Relaxed structures: Cmcm Pd3Te2(010) on F-43m ZnS(110)

2 cells of Pd3Te2(010) on 3 of ZnS(110), with [100] along [1-10]; the film is strained by +1.1% and −2.0% in the plane and +0.7% along its normal. The learned potential PET-MAD placed the film on the substrate, for up to three pairs of terminations. DFT then relaxed up to 6 Å on each side of the interface, with the rest of the substrate held and the rest of the film rigid, and the same atoms of each slab alone.

The interface (24 Pd, 30 S, 16 Te and 30 Zn atoms), relaxed in r2SCAN+rVV10:
100
Lattice="3.7975 0 0 0 16.1114 0 0 0 43.2" pbc="T T F"
S 3.796 4.121 6.571
S 3.796 9.491 6.571
S 3.796 14.861 6.571
Zn 1.896 3.067 7.136
Zn 1.896 8.438 7.136
Zn 1.896 13.809 7.136
Zn 0.002 5.366 8.511
Zn 0.002 10.737 8.511
Zn 0.002 16.107 8.511
S 1.9 1.343 8.613
S 1.9 6.714 8.613
S 1.9 12.084 8.613
Zn 1.9 2.696 10.519
S 0.001 4.047 10.47
Zn 1.9 8.066 10.519
S 0.001 9.418 10.47
Zn 1.9 13.437 10.519
S 0.001 14.788 10.47
Zn 0 0 12.39
S 1.899 1.343 12.39
Zn 0 5.37 12.39
S 1.899 6.713 12.39
Zn 0 10.741 12.39
S 1.899 12.084 12.39
Zn 1.899 2.685 14.288
S 0 4.028 14.288
Zn 1.899 8.056 14.288
S 0 9.398 14.288
Zn 1.899 13.426 14.288
S 0 14.769 14.288
Zn 0 0 16.187
S 1.899 1.343 16.187
Zn 0 5.37 16.187
S 1.899 6.713 16.187
Zn 0 10.741 16.187
S 1.899 12.084 16.187
Zn 1.899 2.685 18.086
S 0 4.028 18.086
Zn 1.899 8.056 18.086
S 0 9.398 18.086
Zn 1.899 13.426 18.086
S 0 14.769 18.086
S 1.898 1.319 19.965
Zn 3.796 5.396 19.961
S 1.898 6.71 19.965
Zn 3.796 10.743 19.984
S 1.897 12.095 19.998
Zn 3.796 16.082 20.01
Zn 1.895 2.714 21.81
S 3.794 4.046 21.852
Zn 1.898 8.002 21.895
S 3.796 9.324 21.85
S 3.795 14.765 21.948
Zn 1.897 13.388 21.961
Zn 3.797 10.842 23.556
Zn 3.791 0.172 23.674
S 1.893 1.548 23.763
Zn 3.795 5.207 23.824
S 1.897 6.682 23.793
S 1.898 12.05 23.82
Pd 3.796 7.371 25.405
Pd 0.009 1.74 25.807
Pd 0.007 15.073 26.031
Pd 3.796 10.039 26.128
Te 0.003 4.428 26.452
Te 0.001 12.569 26.757
Te 1.897 8.393 26.89
Te 1.908 0.432 27.073
Pd 1.904 3.006 27.888
Pd 1.902 5.826 27.867
Pd 1.898 11.082 28.022
Pd 1.901 13.946 28.064
Pd 1.901 8.449 29.589
Pd 1.903 0.435 29.681
Te 0.003 6.424 29.94
Te 0.003 2.472 29.987
Te 0.001 10.46 30.016
Te 0.003 14.512 30.084
Pd 1.902 4.449 30.455
Pd 1.901 12.479 30.5
Pd 1.897 1.909 32.095
Pd 1.904 6.999 32.095
Pd 1.897 9.965 32.095
Pd 1.904 15.055 32.095
Te 1.899 4.452 33.122
Te 1.899 12.508 33.122
Te 0.003 0.426 33.298
Te 0.003 8.482 33.298
Pd 0 2.932 34.356
Pd 3.796 5.977 34.351
Pd 0 10.988 34.356
Pd 3.796 14.033 34.351
Pd 0.009 0.426 35.908
Pd 0.009 8.482 35.908
Te 1.905 2.466 36.477
Te 1.908 6.444 36.467
Te 1.905 10.521 36.477
Te 1.908 14.5 36.467
Pd 0.008 4.455 36.627
Pd 0.008 12.511 36.627

The strained slab of Cmcm Pd3Te2(010) alone (24 Pd and 16 Te atoms), relaxed in r2SCAN+rVV10:
40
Lattice="3.7975 0 0 0 16.1114 0 0 0 24" pbc="T T F"
Pd 0.002 1.857 6.731
Pd 0.002 6.984 6.73
Pd 0.002 9.912 6.731
Pd 0.002 15.04 6.73
Te 3.796 4.42 7.24
Te 0 12.476 7.24
Te 1.901 0.392 7.64
Te 1.901 8.448 7.641
Pd 1.898 3.006 8.647
Pd 1.898 5.835 8.647
Pd 1.898 11.063 8.647
Pd 1.899 13.892 8.647
Pd 1.901 0.393 10.294
Pd 1.901 8.449 10.295
Te 0.001 2.426 10.664
Te 0.002 6.416 10.665
Te 0.001 10.482 10.665
Te 0.002 14.472 10.665
Pd 1.901 4.421 11.15
Pd 1.9 12.477 11.15
Pd 1.893 1.876 12.758
Pd 1.899 6.966 12.759
Pd 1.893 9.932 12.758
Pd 1.899 15.022 12.759
Te 1.894 4.42 13.786
Te 1.894 12.475 13.786
Te 3.796 0.393 13.962
Te 3.796 8.449 13.962
Pd 3.793 2.9 15.019
Pd 3.791 5.944 15.014
Pd 3.793 10.955 15.019
Pd 3.791 14 15.014
Pd 0.004 0.393 16.572
Pd 0.004 8.449 16.572
Te 1.9 2.433 17.14
Te 1.903 6.411 17.131
Te 1.9 10.489 17.14
Te 1.903 14.467 17.131
Pd 0.004 4.423 17.291
Pd 0.004 12.478 17.291

The interface (24 Pd, 30 S, 16 Te and 30 Zn atoms), relaxed in r2SCAN+rVV10:
100
Lattice="3.7975 0 0 0 16.1114 0 0 0 43.2" pbc="T T F"
S 3.796 4.121 6.551
S 3.796 9.491 6.551
S 3.796 14.861 6.551
Zn 1.896 3.067 7.117
Zn 1.896 8.438 7.117
Zn 1.896 13.809 7.117
Zn 0.002 5.366 8.492
Zn 0.002 10.737 8.492
Zn 0.002 16.107 8.492
S 1.9 1.343 8.593
S 1.9 6.714 8.593
S 1.9 12.084 8.593
Zn 1.9 2.696 10.499
S 0.001 4.047 10.45
Zn 1.9 8.066 10.499
S 0.001 9.418 10.45
Zn 1.9 13.437 10.499
S 0.001 14.788 10.45
Zn 0 0 12.37
S 1.899 1.343 12.37
Zn 0 5.37 12.37
S 1.899 6.713 12.37
Zn 0 10.741 12.37
S 1.899 12.084 12.37
Zn 1.899 2.685 14.269
S 0 4.028 14.269
Zn 1.899 8.056 14.269
S 0 9.398 14.269
Zn 1.899 13.426 14.269
S 0 14.769 14.269
Zn 0 0 16.168
S 1.899 1.343 16.168
Zn 0 5.37 16.168
S 1.899 6.713 16.168
Zn 0 10.741 16.168
S 1.899 12.084 16.168
Zn 1.899 2.685 18.066
S 0 4.028 18.066
Zn 1.899 8.056 18.066
S 0 9.398 18.066
Zn 1.899 13.426 18.066
S 0 14.769 18.066
S 1.899 1.328 19.947
Zn 0.004 5.429 19.913
S 1.903 6.743 19.974
Zn 0.001 10.717 19.985
S 1.899 12.079 19.972
Zn 0.001 16.101 19.974
Zn 1.892 2.788 21.75
S 3.791 4.083 21.787
S 0.013 9.314 21.86
Zn 1.898 13.446 21.855
S 0.001 14.787 21.922
Zn 1.909 7.991 21.965
Zn 3.785 0.266 23.598
Zn 3.782 5.444 23.637
Zn 0.081 10.791 23.594
S 1.885 1.56 23.672
S 1.981 12.044 23.706
S 1.883 6.694 23.885
Pd 1.802 10.735 25.835
Pd 1.867 2.431 25.944
Te 3.764 4.417 26.189
Te 3.748 8.736 26.259
Te 3.764 0.419 26.379
Pd 1.852 6.615 26.536
Te 3.765 12.751 26.579
Pd 1.861 14.67 26.938
Pd 1.861 4.012 28.211
Pd 1.858 9.224 28.209
Pd 1.857 1.067 28.437
Pd 1.86 12.136 28.451
Te 1.854 6.597 29.205
Te 1.861 14.677 29.542
Te 3.759 2.635 29.588
Te 3.757 10.578 29.598
Pd 3.755 5.179 30.531
Pd 3.753 8.023 30.526
Pd 3.758 0.076 30.63
Pd 3.759 13.172 30.647
Pd 3.76 2.589 32.225
Pd 3.76 10.645 32.225
Te 1.861 0.593 32.69
Te 1.862 4.582 32.693
Te 1.861 8.649 32.69
Te 1.862 12.638 32.693
Pd 3.761 6.617 33.089
Pd 3.761 14.673 33.089
Pd 3.755 1.17 34.713
Pd 3.754 4.005 34.716
Pd 3.755 9.226 34.713
Pd 3.754 12.06 34.716
Te 3.762 6.615 35.742
Te 3.762 14.671 35.742
Te 1.854 2.588 36.16
Te 1.854 10.644 36.16
Pd 1.862 0.021 36.644
Pd 1.861 5.154 36.647
Pd 1.862 8.076 36.644
Pd 1.861 13.21 36.647

The strained slab of Cmcm Pd3Te2(010) alone (24 Pd and 16 Te atoms), relaxed in r2SCAN+rVV10:
40
Lattice="3.7975 0 0 0 16.1114 0 0 0 24" pbc="T T F"
Pd 1.872 2.583 6.7
Pd 1.878 10.637 6.7
Te 3.767 0.582 6.898
Te 3.769 4.581 6.899
Te 3.776 8.638 6.898
Te 3.775 12.637 6.899
Pd 1.874 6.609 7.427
Pd 1.878 14.664 7.427
Pd 1.859 1.045 8.987
Pd 1.86 4.117 8.989
Pd 1.87 9.101 8.988
Pd 1.869 12.172 8.988
Te 1.864 6.608 10.058
Te 1.865 14.664 10.058
Te 3.76 2.579 10.2
Te 3.767 10.636 10.2
Pd 3.761 0.024 11.263
Pd 3.762 5.135 11.263
Pd 3.761 8.08 11.262
Pd 3.763 13.192 11.264
Pd 3.763 2.581 12.863
Pd 3.763 10.636 12.863
Te 1.864 0.585 13.328
Te 1.865 4.574 13.331
Te 1.864 8.64 13.328
Te 1.865 12.63 13.331
Pd 3.763 6.609 13.727
Pd 3.763 14.665 13.727
Pd 3.757 1.162 15.351
Pd 3.757 3.996 15.354
Pd 3.757 9.218 15.351
Pd 3.757 12.052 15.354
Te 3.765 6.607 16.379
Te 3.765 14.662 16.379
Te 1.857 2.58 16.799
Te 1.857 10.636 16.799
Pd 1.865 0.012 17.282
Pd 1.864 5.146 17.285
Pd 1.865 8.068 17.282
Pd 1.864 13.201 17.285

The interface (24 Pd, 30 S, 16 Te and 30 Zn atoms), relaxed in r2SCAN+rVV10:
100
Lattice="3.7975 0 0 0 16.1114 0 0 0 46.08" pbc="T T F"
S 3.796 4.121 6.835
S 3.796 9.491 6.835
S 3.796 14.861 6.835
Zn 1.896 3.067 7.4
Zn 1.896 8.438 7.4
Zn 1.896 13.809 7.4
Zn 0.002 5.366 8.775
Zn 0.002 10.737 8.775
Zn 0.002 16.107 8.775
S 1.9 1.343 8.876
S 1.9 6.714 8.876
S 1.9 12.084 8.876
S 0.001 4.047 10.733
S 0.001 9.418 10.733
S 0.001 14.788 10.733
Zn 1.9 2.696 10.783
Zn 1.9 8.066 10.783
Zn 1.9 13.437 10.783
Zn 0 0 12.653
S 1.899 1.343 12.653
Zn 0 5.37 12.653
S 1.899 6.713 12.653
Zn 0 10.741 12.653
S 1.899 12.084 12.653
Zn 1.899 2.685 14.552
S 0 4.028 14.552
Zn 1.899 8.056 14.552
S 0 9.398 14.552
Zn 1.899 13.426 14.552
S 0 14.769 14.552
Zn 0 0 16.451
S 1.899 1.343 16.451
Zn 0 5.37 16.451
S 1.899 6.713 16.451
Zn 0 10.741 16.451
S 1.899 12.084 16.451
Zn 1.899 2.685 18.35
S 0 4.028 18.35
Zn 1.899 8.056 18.35
S 0 9.398 18.35
Zn 1.899 13.426 18.35
S 0 14.769 18.35
Zn 3.795 0.078 20.162
S 1.897 12.047 20.212
S 1.897 1.401 20.28
Zn 3.795 5.383 20.262
S 1.897 6.741 20.307
Zn 3.795 10.693 20.265
Zn 1.894 13.452 22.048
S 3.793 14.776 21.996
S 3.794 4.029 22.193
S 3.793 9.396 22.2
Zn 1.895 2.694 22.268
Zn 1.895 8.006 22.333
Zn 3.792 0.247 23.58
Zn 3.791 11.128 23.696
Zn 3.792 5.558 23.951
S 1.892 12.361 24.033
S 1.893 1.283 24.177
S 1.893 6.772 24.287
Te 3.785 3.552 26.164
Te 3.784 10.614 26.398
Pd 1.885 1.894 27.353
Pd 1.884 12.202 27.527
Pd 1.885 4.676 27.629
Pd 1.885 9.289 27.649
Te 3.784 0.936 29.137
Pd 1.885 15.064 29.071
Pd 1.885 6.965 29.275
Te 3.783 13.108 29.317
Te 3.784 5.008 29.53
Te 3.784 8.897 29.544
Pd 1.885 2.904 29.974
Pd 1.885 10.995 30.003
Pd 1.882 0.383 31.59
Pd 1.881 13.588 31.61
Pd 1.881 5.502 31.698
Pd 1.882 8.462 31.693
Te 1.881 2.952 32.584
Te 1.881 11.008 32.584
Te 3.78 6.981 32.839
Te 3.78 15.036 32.839
Pd 3.781 1.476 33.813
Pd 3.779 4.431 33.812
Pd 3.781 9.531 33.813
Pd 3.779 12.486 33.812
Pd 3.774 6.983 35.412
Pd 3.774 15.039 35.412
Te 1.872 1.022 36.062
Te 1.874 4.881 36.065
Te 1.872 9.078 36.062
Te 1.874 12.937 36.065
Pd 3.771 2.952 36.3
Pd 3.771 11.007 36.3
Pd 3.773 0.309 37.838
Pd 3.773 5.606 37.836
Pd 3.773 8.365 37.838
Pd 3.773 13.662 37.836
Te 1.876 6.983 39.227
Te 1.876 15.039 39.227

The strained slab of Cmcm Pd3Te2(010) alone (24 Pd and 16 Te atoms), relaxed in r2SCAN+rVV10:
40
Lattice="3.7975 0 0 0 16.1114 0 0 0 26.88" pbc="T T F"
Te 3.772 2.965 6.951
Te 3.772 11.01 6.951
Pd 1.873 1.569 8.29
Pd 1.873 4.364 8.291
Pd 1.873 9.611 8.291
Pd 1.873 12.406 8.29
Pd 1.874 6.986 9.801
Pd 1.874 15.042 9.804
Te 3.772 0.867 10.12
Te 3.772 5.051 10.122
Te 3.772 8.921 10.121
Te 3.772 13.106 10.12
Pd 1.874 2.962 10.739
Pd 1.874 11.011 10.739
Pd 1.87 0.385 12.352
Pd 1.87 5.53 12.351
Pd 1.87 8.441 12.351
Pd 1.87 13.586 12.353
Te 1.869 2.958 13.314
Te 1.869 11.013 13.314
Te 3.768 6.986 13.569
Te 3.768 15.042 13.569
Pd 3.769 1.481 14.543
Pd 3.768 4.436 14.542
Pd 3.769 9.537 14.543
Pd 3.768 12.491 14.542
Pd 3.762 6.989 16.142
Pd 3.762 15.044 16.142
Te 1.861 1.027 16.792
Te 1.862 4.886 16.795
Te 1.861 9.083 16.792
Te 1.862 12.942 16.795
Pd 3.759 2.957 17.03
Pd 3.759 11.013 17.03
Pd 3.761 0.315 18.568
Pd 3.761 5.612 18.566
Pd 3.761 8.37 18.568
Pd 3.761 13.667 18.566
Te 1.864 6.988 19.958
Te 1.864 15.044 19.958
